Relaxed structures from a DFT study of an adlayer of atomic Al on Ir(211)

They can include metastable forms and reference structures, such as a clean host or a free molecule. Learned potentials proposed many of the starting structures, and made any amorphous part.

A slab (Al16Ir72), relaxed in rev-vdW-DF2 with the first 36 atoms held:
88
Lattice="10.5678 0 0 -2.1136 10.3543 0 0 0 25" pbc="T T F"
Ir 9.511 0.863 6
Ir 7.397 2.589 6
Ir 5.284 4.314 6
Ir 3.17 6.04 6
Ir 1.057 7.766 6
Ir -1.057 9.492 6
Ir 3.523 0 6.788
Ir 1.409 1.726 6.788
Ir -0.705 3.451 6.788
Ir 7.75 5.177 6.788
Ir 5.636 6.903 6.788
Ir 3.523 8.629 6.788
Ir 5.988 0.863 7.575
Ir 3.875 2.589 7.575
Ir 1.761 4.314 7.575
Ir -0.352 6.04 7.575
Ir 8.102 7.766 7.575
Ir 5.988 9.492 7.575
Ir 0 0 8.363
Ir 8.454 1.726 8.363
Ir 6.341 3.451 8.363
Ir 4.227 5.177 8.363
Ir 2.114 6.903 8.363
Ir 0 8.629 8.363
Ir 2.466 0.863 9.151
Ir 0.352 2.589 9.151
Ir 8.806 4.314 9.151
Ir 6.693 6.04 9.151
Ir 4.579 7.766 9.151
Ir 2.466 9.492 9.151
Ir 7.045 0 9.938
Ir 4.932 1.726 9.938
Ir 2.818 3.451 9.938
Ir 0.705 5.177 9.938
Ir -1.409 6.903 9.938
Ir 7.045 8.629 9.938
Ir 9.498 0.851 10.66
Ir 7.385 2.573 10.661
Ir 5.275 4.299 10.66
Ir 3.158 6.028 10.66
Ir 1.044 7.75 10.661
Ir -1.066 9.476 10.66
Ir 1.399 1.713 11.482
Ir 9.852 3.446 11.482
Ir 7.746 5.165 11.482
Ir 5.626 6.891 11.482
Ir 3.511 8.623 11.482
Ir 1.406 10.342 11.482
Ir 5.988 0.863 12.309
Ir 3.891 2.58 12.299
Ir 1.75 4.328 12.298
Ir -0.353 6.04 12.31
Ir 8.118 7.757 12.299
Ir 5.977 9.505 12.299
Ir 0.001 0.001 13.011
Ir 8.458 1.747 13.025
Ir 6.361 3.459 13.026
Ir 4.228 5.178 13.011
Ir 2.117 6.924 13.025
Ir 0.019 8.636 13.025
Ir 2.447 0.829 13.877
Ir 0.323 2.563 13.877
Ir 8.788 4.292 13.928
Ir 6.674 6.005 13.878
Ir 4.549 7.74 13.878
Ir 2.447 9.468 13.928
Ir 2.803 3.433 14.647
Ir 7.029 8.609 14.647
Ir 7.089 0.027 14.796
Ir 4.949 1.774 14.796
Ir 0.748 5.205 14.797
Ir -1.391 6.951 14.797
Al 9.466 0.779 15.197
Al 5.211 4.253 15.197
Al 3.125 5.956 15.197
Al -1.131 9.43 15.197
Al 7.317 2.49 15.279
Al 0.977 7.668 15.277
Al 3.546 0.039 16.126
Al 1.328 1.626 16.111
Al -0.671 3.481 16.126
Al 7.772 5.216 16.126
Al 5.556 6.805 16.112
Al 3.556 8.659 16.126
Al 3.78 2.559 16.966
Al 1.75 4.214 16.966
Al 8.007 7.736 16.967
Al 5.979 9.393 16.967

A slab (Al16Ir72), relaxed in rev-vdW-DF2 with the first 36 atoms held:
88
Lattice="10.5678 0 0 -2.1136 10.3543 0 0 0 25" pbc="T T F"
Ir 9.511 0.863 6
Ir 7.397 2.589 6
Ir 5.284 4.314 6
Ir 3.17 6.04 6
Ir 1.057 7.766 6
Ir -1.057 9.492 6
Ir 3.523 0 6.788
Ir 1.409 1.726 6.788
Ir -0.705 3.451 6.788
Ir 7.75 5.177 6.788
Ir 5.636 6.903 6.788
Ir 3.523 8.629 6.788
Ir 5.988 0.863 7.575
Ir 3.875 2.589 7.575
Ir 1.761 4.314 7.575
Ir -0.352 6.04 7.575
Ir 8.102 7.766 7.575
Ir 5.988 9.492 7.575
Ir 0 0 8.363
Ir 8.454 1.726 8.363
Ir 6.341 3.451 8.363
Ir 4.227 5.177 8.363
Ir 2.114 6.903 8.363
Ir 0 8.629 8.363
Ir 2.466 0.863 9.151
Ir 0.352 2.589 9.151
Ir 8.806 4.314 9.151
Ir 6.693 6.04 9.151
Ir 4.579 7.766 9.151
Ir 2.466 9.492 9.151
Ir 7.045 0 9.938
Ir 4.932 1.726 9.938
Ir 2.818 3.451 9.938
Ir 0.705 5.177 9.938
Ir -1.409 6.903 9.938
Ir 7.045 8.629 9.938
Ir 9.497 0.85 10.665
Ir 7.388 2.572 10.665
Ir 5.273 4.301 10.663
Ir 3.159 6.026 10.662
Ir 1.046 7.752 10.662
Ir -1.068 9.478 10.663
Ir 1.4 1.717 11.485
Ir 9.849 3.434 11.487
Ir 7.743 5.166 11.485
Ir 5.627 6.894 11.483
Ir 3.521 8.627 11.486
Ir 1.402 10.344 11.483
Ir 5.99 0.858 12.293
Ir 3.87 2.605 12.302
Ir 1.76 4.319 12.297
Ir -0.347 6.04 12.297
Ir 8.119 7.764 12.302
Ir 5.983 9.492 12.293
Ir 10.563 0.006 13.017
Ir 8.451 1.722 13.047
Ir 6.348 3.448 13.017
Ir 4.231 5.199 13.029
Ir 2.129 6.922 13.019
Ir 0.021 8.637 13.029
Ir 2.451 0.831 13.878
Ir 0.333 2.572 13.905
Ir 8.794 4.292 13.905
Ir 6.665 6.019 13.878
Ir 4.551 7.755 13.899
Ir 2.461 9.462 13.899
Ir 0.725 5.202 14.644
Ir 4.937 1.72 14.678
Ir 7.038 8.633 14.678
Ir 2.846 3.462 14.766
Ir -1.405 6.932 14.766
Ir 7.128 0.102 15.204
Al 9.507 0.814 15.218
Al 7.351 2.575 15.218
Al 5.228 4.238 15.202
Al -1.121 9.422 15.202
Al 3.053 5.924 15.282
Al 0.967 7.628 15.282
Al 1.387 1.722 16.137
Al 7.751 5.154 16.137
Al 5.59 6.847 16.098
Al 1.364 10.298 16.098
Al -0.507 3.693 16.17
Al 3.487 8.585 16.155
Al 3.769 2.562 16.972
Al 8.098 7.657 16.972
Al 5.776 0.957 17.12
Al 6.123 9.302 17.12

A slab (Al16Ir72), relaxed in rev-vdW-DF2 with the first 36 atoms held:
88
Lattice="10.5678 0 0 -2.1136 10.3543 0 0 0 25" pbc="T T F"
Ir 9.511 0.863 6
Ir 7.397 2.589 6
Ir 5.284 4.314 6
Ir 3.17 6.04 6
Ir 1.057 7.766 6
Ir -1.057 9.492 6
Ir 3.523 0 6.788
Ir 1.409 1.726 6.788
Ir -0.705 3.451 6.788
Ir 7.75 5.177 6.788
Ir 5.636 6.903 6.788
Ir 3.523 8.629 6.788
Ir 5.988 0.863 7.575
Ir 3.875 2.589 7.575
Ir 1.761 4.314 7.575
Ir -0.352 6.04 7.575
Ir 8.102 7.766 7.575
Ir 5.988 9.492 7.575
Ir 0 0 8.363
Ir 8.454 1.726 8.363
Ir 6.341 3.451 8.363
Ir 4.227 5.177 8.363
Ir 2.114 6.903 8.363
Ir 0 8.629 8.363
Ir 2.466 0.863 9.151
Ir 0.352 2.589 9.151
Ir 8.806 4.314 9.151
Ir 6.693 6.04 9.151
Ir 4.579 7.766 9.151
Ir 2.466 9.492 9.151
Ir 7.045 0 9.938
Ir 4.932 1.726 9.938
Ir 2.818 3.451 9.938
Ir 0.705 5.177 9.938
Ir -1.409 6.903 9.938
Ir 7.045 8.629 9.938
Ir 9.501 0.851 10.659
Ir 7.386 2.574 10.663
Ir 5.273 4.3 10.655
Ir 3.159 6.026 10.662
Ir 1.045 7.752 10.655
Ir -1.069 9.477 10.663
Ir 1.403 1.715 11.485
Ir 9.854 3.444 11.485
Ir 7.74 5.171 11.481
Ir 5.63 6.892 11.483
Ir 3.513 8.621 11.482
Ir 1.405 10.344 11.481
Ir 5.983 0.865 12.322
Ir 3.883 2.587 12.286
Ir 1.763 4.316 12.319
Ir -0.356 6.048 12.286
Ir 8.105 7.761 12.322
Ir 5.99 9.494 12.281
Ir 0.009 0.008 13.015
Ir 8.46 1.737 13.015
Ir 6.347 3.469 13.02
Ir 4.239 5.177 13.017
Ir 2.111 6.914 13.017
Ir 0.016 8.639 13.02
Ir 2.463 0.837 13.906
Ir 0.322 2.551 13.899
Ir 8.782 4.307 13.905
Ir 6.656 6.003 13.905
Ir 4.556 7.737 13.873
Ir 2.437 9.448 13.905
Ir 7.069 0.011 14.738
Ir 2.824 3.458 14.717
Ir 0.709 5.185 14.717
Ir 7.051 8.654 14.739
Ir 4.98 1.748 14.785
Ir -1.397 6.954 14.785
Al 9.46 0.801 15.197
Al 7.351 2.543 15.2
Al 3.105 5.96 15.194
Al -1.093 9.437 15.2
Al 5.175 4.207 15.262
Al 0.973 7.637 15.262
Al 3.576 0.022 16.131
Al 1.438 1.716 16.115
Al 9.848 3.478 16.115
Al 7.761 5.234 16.131
Al 5.572 6.856 16.12
Al 3.49 8.556 16.12
Al 1.712 4.254 16.865
Al 5.991 0.821 16.994
Al 8.061 7.76 16.994
Al 5.918 9.406 17.071

A slab (Al16Ir72), relaxed in rev-vdW-DF2 with the first 36 atoms held:
88
Lattice="10.5678 0 0 -2.1136 10.3543 0 0 0 25" pbc="T T F"
Ir 9.511 0.863 6
Ir 7.397 2.589 6
Ir 5.284 4.314 6
Ir 3.17 6.04 6
Ir 1.057 7.766 6
Ir -1.057 9.492 6
Ir 3.523 0 6.788
Ir 1.409 1.726 6.788
Ir -0.705 3.451 6.788
Ir 7.75 5.177 6.788
Ir 5.636 6.903 6.788
Ir 3.523 8.629 6.788
Ir 5.988 0.863 7.575
Ir 3.875 2.589 7.575
Ir 1.761 4.314 7.575
Ir -0.352 6.04 7.575
Ir 8.102 7.766 7.575
Ir 5.988 9.492 7.575
Ir 0 0 8.363
Ir 8.454 1.726 8.363
Ir 6.341 3.451 8.363
Ir 4.227 5.177 8.363
Ir 2.114 6.903 8.363
Ir 0 8.629 8.363
Ir 2.466 0.863 9.151
Ir 0.352 2.589 9.151
Ir 8.806 4.314 9.151
Ir 6.693 6.04 9.151
Ir 4.579 7.766 9.151
Ir 2.466 9.492 9.151
Ir 7.045 0 9.938
Ir 4.932 1.726 9.938
Ir 2.818 3.451 9.938
Ir 0.705 5.177 9.938
Ir -1.409 6.903 9.938
Ir 7.045 8.629 9.938
Ir 9.5 0.846 10.664
Ir 7.385 2.573 10.667
Ir 5.27 4.3 10.664
Ir 3.162 6.025 10.661
Ir 1.048 7.755 10.653
Ir -1.07 9.48 10.661
Ir 1.395 1.72 11.498
Ir 9.857 3.436 11.477
Ir 7.736 5.168 11.477
Ir 5.633 6.888 11.498
Ir 3.519 8.621 11.477
Ir 1.402 10.349 11.477
Ir 5.993 0.869 12.3
Ir 3.874 2.587 12.307
Ir 1.758 4.314 12.304
Ir -0.347 6.047 12.257
Ir 8.102 7.762 12.304
Ir 5.987 9.49 12.307
Ir 8.472 1.735 13.034
Ir 6.346 3.47 13.034
Ir 4.225 5.18 13.028
Ir 2.121 6.915 13.02
Ir 0.01 8.639 13.02
Ir -2.11 10.353 13.028
Ir 8.785 4.287 13.825
Ir 2.459 0.842 13.881
Ir 0.343 2.553 13.883
Ir 6.66 6.024 13.883
Ir 4.56 7.755 13.881
Ir 2.453 9.475 13.873
Ir 0.682 5.183 14.67
Ir -1.399 6.881 14.67
Ir 7.074 0.057 14.768
Ir 4.982 1.765 14.768
Ir 2.799 3.428 15.012
Ir 7.026 8.605 15.012
Al 9.485 0.786 15.208
Al 7.425 2.623 15.225
Al 5.214 4.273 15.208
Al 3.047 5.925 15.201
Al -1.145 9.348 15.201
Al 0.945 7.629 15.257
Al 1.33 1.538 16.118
Al 5.468 6.788 16.118
Al 3.442 8.572 16.09
Al 1.37 10.264 16.09
Al 9.166 4.754 16.248
Al 1.133 4.068 16.822
Al 7.986 7.1 16.821
Al 5.975 0.847 17.045
Al 3.844 2.424 17.085
Al 5.833 9.428 17.085

A slab (Al18Ir72), relaxed in rev-vdW-DF2 with the first 36 atoms held:
90
Lattice="10.5678 0 0 -2.1136 10.3543 0 0 0 25" pbc="T T F"
Ir 9.511 0.863 6
Ir 7.397 2.589 6
Ir 5.284 4.314 6
Ir 3.17 6.04 6
Ir 1.057 7.766 6
Ir -1.057 9.492 6
Ir 3.523 0 6.788
Ir 1.409 1.726 6.788
Ir -0.705 3.451 6.788
Ir 7.75 5.177 6.788
Ir 5.636 6.903 6.788
Ir 3.523 8.629 6.788
Ir 5.988 0.863 7.575
Ir 3.875 2.589 7.575
Ir 1.761 4.314 7.575
Ir -0.352 6.04 7.575
Ir 8.102 7.766 7.575
Ir 5.988 9.492 7.575
Ir 0 0 8.363
Ir 8.454 1.726 8.363
Ir 6.341 3.451 8.363
Ir 4.227 5.177 8.363
Ir 2.114 6.903 8.363
Ir 0 8.629 8.363
Ir 2.466 0.863 9.151
Ir 0.352 2.589 9.151
Ir 8.806 4.314 9.151
Ir 6.693 6.04 9.151
Ir 4.579 7.766 9.151
Ir 2.466 9.492 9.151
Ir 7.045 0 9.938
Ir 4.932 1.726 9.938
Ir 2.818 3.451 9.938
Ir 0.705 5.177 9.938
Ir -1.409 6.903 9.938
Ir 7.045 8.629 9.938
Ir 9.5 0.849 10.654
Ir 7.386 2.575 10.654
Ir 5.273 4.3 10.654
Ir 3.159 6.026 10.654
Ir 1.046 7.752 10.654
Ir -1.068 9.477 10.654
Ir 1.403 1.718 11.487
Ir 9.857 3.443 11.487
Ir 7.743 5.169 11.487
Ir 5.63 6.895 11.487
Ir 3.516 8.62 11.487
Ir 1.403 10.346 11.487
Ir 5.99 0.864 12.303
Ir 3.876 2.59 12.303
Ir 1.763 4.315 12.303
Ir -0.351 6.041 12.303
Ir 8.103 7.767 12.303
Ir 5.99 9.493 12.303
Ir 0.005 0.005 13.011
Ir 8.459 1.731 13.012
Ir 6.346 3.457 13.011
Ir 4.232 5.183 13.012
Ir 2.118 6.908 13.011
Ir 0.005 8.634 13.012
Ir 2.446 0.837 13.892
Ir 0.332 2.563 13.891
Ir 8.786 4.289 13.891
Ir 6.673 6.015 13.892
Ir 4.559 7.74 13.891
Ir 2.446 9.466 13.891
Ir 7.056 0.012 14.808
Ir 4.943 1.738 14.808
Ir 2.829 3.464 14.812
Ir 0.715 5.19 14.804
Ir -1.398 6.915 14.812
Ir 7.056 8.642 14.809
Al 9.457 0.796 15.185
Al 7.344 2.522 15.185
Al 5.23 4.247 15.185
Al 3.116 5.973 15.185
Al 1.003 7.699 15.185
Al -1.111 9.425 15.185
Al 1.374 1.683 16.145
Al 9.829 3.409 16.144
Al 7.715 5.134 16.145
Al 5.602 6.861 16.144
Al 3.488 8.586 16.144
Al 1.375 10.312 16.144
Al 5.949 0.815 17.109
Al 3.835 2.54 17.11
Al 1.72 4.267 17.109
Al -0.391 5.991 17.109
Al 8.062 7.718 17.11
Al 5.948 9.443 17.109

A slab (Ir72), relaxed in rev-vdW-DF2 with the first 36 atoms held:
72
Lattice="10.5678 0 0 -2.1136 10.3543 0 0 0 25" pbc="T T F"
Ir 9.511 0.863 6
Ir 7.397 2.589 6
Ir 5.284 4.314 6
Ir 3.17 6.04 6
Ir 1.057 7.766 6
Ir -1.057 9.492 6
Ir 3.523 0 6.788
Ir 1.409 1.726 6.788
Ir -0.705 3.451 6.788
Ir 7.75 5.177 6.788
Ir 5.636 6.903 6.788
Ir 3.523 8.629 6.788
Ir 5.988 0.863 7.575
Ir 3.875 2.589 7.575
Ir 1.761 4.314 7.575
Ir -0.352 6.04 7.575
Ir 8.102 7.766 7.575
Ir 5.988 9.492 7.575
Ir 0 0 8.363
Ir 8.454 1.726 8.363
Ir 6.341 3.451 8.363
Ir 4.227 5.177 8.363
Ir 2.114 6.903 8.363
Ir 0 8.629 8.363
Ir 2.466 0.863 9.151
Ir 0.352 2.589 9.151
Ir 8.806 4.314 9.151
Ir 6.693 6.04 9.151
Ir 4.579 7.766 9.151
Ir 2.466 9.492 9.151
Ir 7.045 0 9.938
Ir 4.932 1.726 9.938
Ir 2.818 3.451 9.938
Ir 0.705 5.177 9.938
Ir -1.409 6.903 9.938
Ir 7.045 8.629 9.938
Ir 9.496 0.844 10.72
Ir 7.383 2.57 10.719
Ir 5.269 4.296 10.72
Ir 3.155 6.022 10.719
Ir 1.042 7.747 10.72
Ir -1.072 9.473 10.719
Ir 1.387 1.698 11.455
Ir 9.841 3.424 11.455
Ir 7.727 5.149 11.455
Ir 5.614 6.875 11.455
Ir 3.501 8.601 11.455
Ir 1.387 10.327 11.455
Ir 5.993 0.868 12.254
Ir 3.879 2.594 12.254
Ir 1.766 4.319 12.254
Ir -0.348 6.045 12.255
Ir 8.107 7.771 12.255
Ir 5.993 9.496 12.255
Ir 6.339 3.449 13.149
Ir 4.226 5.175 13.149
Ir 2.112 6.901 13.15
Ir -0.002 8.627 13.148
Ir 8.454 10.352 13.148
Ir 8.453 1.724 13.15
Ir 2.455 0.85 13.777
Ir 0.34 2.574 13.777
Ir 8.795 4.299 13.777
Ir 6.681 6.026 13.777
Ir 4.567 7.751 13.777
Ir 2.454 9.477 13.777
Ir 4.871 1.651 14.499
Ir 2.757 3.377 14.499
Ir 0.643 5.102 14.499
Ir 9.096 6.827 14.499
Ir 6.983 8.552 14.499
Ir 4.871 10.279 14.499
